Relaxed structures: I4/mmm Bi2O2Te(112) on P-3m1 BaMg2As2(10-11)

2 cells of Bi2O2Te(112) on 2 of BaMg2As2(10-11), with [3-1-1] along [2-1-1-3]; the film is strained by +1.7% and −2.8% in the plane and +0.7% along its normal. The learned potential PET-MAD placed the film on the substrate, for up to three pairs of terminations. DFT then relaxed up to 6 Å on each side of the interface, with the rest of the substrate held and the rest of the film rigid, and the same atoms of each slab alone.

The interface (28 As, 14 Ba, 36 Bi, 28 Mg, 36 O and 18 Te atoms), relaxed in r2SCAN+rVV10:
160
Lattice="2.234 8.6433 0 -8.9361 0 0 0 0 60.48" pbc="T T F"
Mg -4.47 3.123 7.42
Mg -0.002 3.123 7.42
As -6.703 4.406 7.812
As -2.235 4.406 7.812
Ba -4.47 6.921 7.943
Ba -0.002 6.921 7.943
As -4.47 0.687 8.281
As -0.002 0.687 8.281
Mg -6.703 1.92 9.134
Mg -2.235 1.92 9.134
Mg -6.703 4.846 10.481
Mg -2.235 4.846 10.481
As -4.47 6.15 11.244
As -0.002 6.15 11.244
Ba -6.704 8.617 11.512
Ba -2.236 8.617 11.512
As -6.703 2.455 11.745
As -2.235 2.455 11.745
Mg -4.468 3.744 12.498
Mg 0 3.744 12.498
Mg -4.468 6.596 13.955
Mg 0 6.596 13.955
As -6.702 7.887 14.751
As -2.234 7.887 14.751
Ba -6.702 1.714 14.957
Ba -2.234 1.714 14.957
As -4.468 4.185 15.162
As 0 4.185 15.162
Mg -6.702 5.476 15.958
Mg -2.234 5.476 15.958
Mg -6.702 8.328 17.415
Mg -2.234 8.328 17.415
As -6.702 0.976 18.211
As -2.234 0.976 18.211
Ba -4.468 3.446 18.417
Ba 0 3.446 18.417
As -6.702 5.917 18.622
As -2.234 5.917 18.622
Mg -4.468 7.209 19.418
Mg 0 7.209 19.418
Mg -6.702 1.417 20.875
Mg -2.234 1.417 20.875
As -4.468 2.708 21.671
As 0 2.708 21.671
Ba -6.702 5.179 21.877
Ba -2.234 5.179 21.877
As -4.468 7.649 22.082
As 0 7.649 22.082
Mg -4.468 0.297 22.878
Mg 0 0.297 22.878
Mg -4.468 3.149 24.335
Mg 0 3.149 24.335
As -6.728 4.425 25.128
As -2.211 4.458 25.075
Ba -4.459 6.914 25.275
Ba -0.012 6.944 25.331
As -4.447 0.745 25.577
As -0.013 0.738 25.58
Mg -6.685 1.991 26.29
Mg -2.236 2.079 26.373
Mg -2.174 4.937 27.727
Mg -6.751 4.951 27.77
As -4.462 6.296 28.36
As -0.013 6.243 28.613
Ba -6.695 8.632 28.822
As -6.726 2.509 28.953
As -2.228 2.617 29.003
Ba -2.247 8.597 28.98
Mg -4.442 4.004 29.473
Mg -0.02 3.002 30.537
Bi 0.029 6.284 31.451
Bi -5.782 2.018 31.682
Te -5.764 5.162 31.927
Te -2.584 0.708 31.98
O -7.962 1.917 32.029
O -0.491 4.127 32.077
O -2.11 6.245 32.096
O -3.941 8.506 32.18
Bi -2.653 4.234 32.841
Bi -6.024 8.416 32.983
Bi -2.54 7.71 33.703
Bi 0.695 3.356 33.902
O -1.42 3.355 34.62
O -3.078 5.49 34.634
O 0.274 1.196 34.668
Te -5.023 2.289 34.733
Te 0.611 6.594 34.744
O -4.806 7.67 34.685
Bi -5.293 5.551 35.429
Bi -1.953 1.21 35.478
Bi -7.376 0.426 36.505
Bi -1.839 4.789 36.465
O -2.316 2.636 37.249
O -5.667 6.957 37.249
O -0.64 0.475 37.25
Te -7.613 3.723 37.253
O -3.99 4.796 37.25
Te -2.028 8.044 37.253
Bi -4.535 2.683 38.028
Bi 1.05 7.004 38.028
Bi -1.039 1.873 39.056
Bi -4.39 6.194 39.056
Te -6.855 0.852 39.843
O -3.232 1.926 39.84
O -4.909 4.087 39.839
Te -1.27 5.174 39.843
O -6.583 6.247 39.84
O 0.676 8.409 39.839
Bi -7.128 4.134 40.618
Bi -1.543 8.455 40.618
Bi -3.632 3.324 41.646
Bi 1.953 7.646 41.646
O -4.151 1.216 42.43
Te -0.511 2.303 42.433
O -5.825 3.377 42.43
O -7.502 5.538 42.43
Te -3.862 6.625 42.433
O -0.24 7.699 42.43
Bi -6.37 1.263 43.208
Bi -0.785 5.585 43.208
Bi -2.873 0.453 44.236
Bi -6.225 4.775 44.236
O -5.067 0.506 45.02
O -6.744 2.667 45.02
Te -3.104 3.754 45.023
O 0.518 4.828 45.02
O -1.159 6.989 45.02
Te -6.455 8.076 45.023
Bi -0.026 2.714 45.798
Bi -3.377 7.036 45.798
Bi -5.466 1.904 46.827
Bi 0.119 6.226 46.827
Te -2.346 0.884 47.613
O -7.66 1.957 47.611
O -0.4 4.118 47.61
Te -5.697 5.205 47.613
O -2.075 6.279 47.611
O -3.751 8.44 47.61
Bi -2.619 4.165 48.388
Bi -5.97 8.487 48.388
Bi 0.842 3.358 49.459
Bi -2.509 7.68 49.459
O -8.565 1.258 50.18
Te -4.948 2.334 50.21
O -1.317 3.438 50.179
O -2.98 5.58 50.18
Te 0.637 6.656 50.21
O -4.668 7.759 50.179
Bi -1.873 1.257 51.061
Bi -5.224 5.579 51.061
Bi -7.417 0.419 51.982
Bi -1.832 4.741 51.982
O -0.583 0.453 52.636
O -2.324 2.703 52.638
O -3.934 4.775 52.636
O -5.675 7.025 52.638
Te -7.498 3.823 52.858
Te -1.913 8.145 52.858
Bi -4.485 2.69 53.104
Bi 1.1 7.012 53.104

The strained slab of I4/mmm Bi2O2Te(112) alone (36 Bi, 36 O and 18 Te atoms), relaxed in r2SCAN+rVV10:
90
Lattice="2.234 8.6433 0 -8.9361 0 0 0 0 34.56" pbc="T T F"
Bi -5.519 1.92 6.578
Bi 0.065 6.241 6.578
Te -2.463 0.829 6.835
Te -5.815 5.151 6.835
O -7.663 1.921 7.078
O -0.47 4.166 7.081
O -2.079 6.244 7.078
O -3.821 8.489 7.081
Bi -2.579 4.197 7.729
Bi -5.931 8.518 7.73
Bi 0.797 3.349 8.666
Bi -2.554 7.672 8.666
O 0.251 1.181 9.529
Te -5.041 2.289 9.486
O -1.44 3.367 9.528
O -3.1 5.503 9.529
Te 0.543 6.61 9.486
O -4.791 7.689 9.528
Bi -1.928 1.252 10.213
Bi -5.279 5.574 10.213
Bi -7.429 0.438 11.344
Bi -1.844 4.759 11.344
O -0.657 0.5 12.097
O -2.334 2.661 12.097
Te -7.63 3.748 12.1
O -4.008 4.821 12.097
O -5.685 6.982 12.097
Te -2.045 8.069 12.1
Bi -4.553 2.708 12.875
Bi 1.032 7.029 12.875
Bi -1.057 1.898 13.903
Bi -4.407 6.219 13.903
Te -6.872 0.877 14.69
O -3.25 1.951 14.687
O -4.926 4.112 14.687
Te -1.287 5.199 14.69
O -6.601 6.272 14.687
O 0.658 8.433 14.687
Bi -7.145 4.159 15.465
Bi -1.56 8.48 15.465
Bi -3.649 3.349 16.494
Bi 1.936 7.67 16.494
O -4.168 1.241 17.277
Te -0.529 2.328 17.28
O -5.843 3.402 17.277
O 1.417 5.563 17.277
Te -3.88 6.65 17.28
O -0.258 7.723 17.277
Bi -6.387 1.288 18.055
Bi -0.802 5.61 18.055
Bi -2.891 0.478 19.084
Bi -6.242 4.8 19.084
O -5.084 0.531 19.868
O -6.761 2.692 19.867
Te -3.122 3.779 19.87
O 0.501 4.853 19.868
O -1.176 7.014 19.867
Te -6.473 8.101 19.87
Bi -0.044 2.739 20.645
Bi -3.395 7.061 20.645
Bi -5.484 1.929 21.674
Bi 0.101 6.251 21.674
Te -2.363 0.908 22.461
O -7.677 1.982 22.458
O -0.418 4.143 22.457
Te -5.714 5.23 22.461
O -2.092 6.304 22.458
O -3.769 8.465 22.457
Bi -2.636 4.19 23.235
Bi -5.988 8.512 23.235
Bi 0.825 3.383 24.306
Bi -2.526 7.705 24.306
O -8.582 1.283 25.027
O -1.334 3.462 25.026
O -2.997 5.605 25.027
O -4.685 7.784 25.026
Te -4.966 2.359 25.057
Te 0.619 6.681 25.057
Bi -1.891 1.282 25.908
Bi -5.242 5.604 25.908
Bi -7.434 0.444 26.829
Bi -1.849 4.766 26.829
O -0.6 0.478 27.484
O -2.341 2.728 27.485
O -3.951 4.8 27.484
O -5.692 7.05 27.485
Te -7.516 3.848 27.705
Te -1.93 8.17 27.705
Bi -4.503 2.715 27.951
Bi 1.082 7.037 27.951
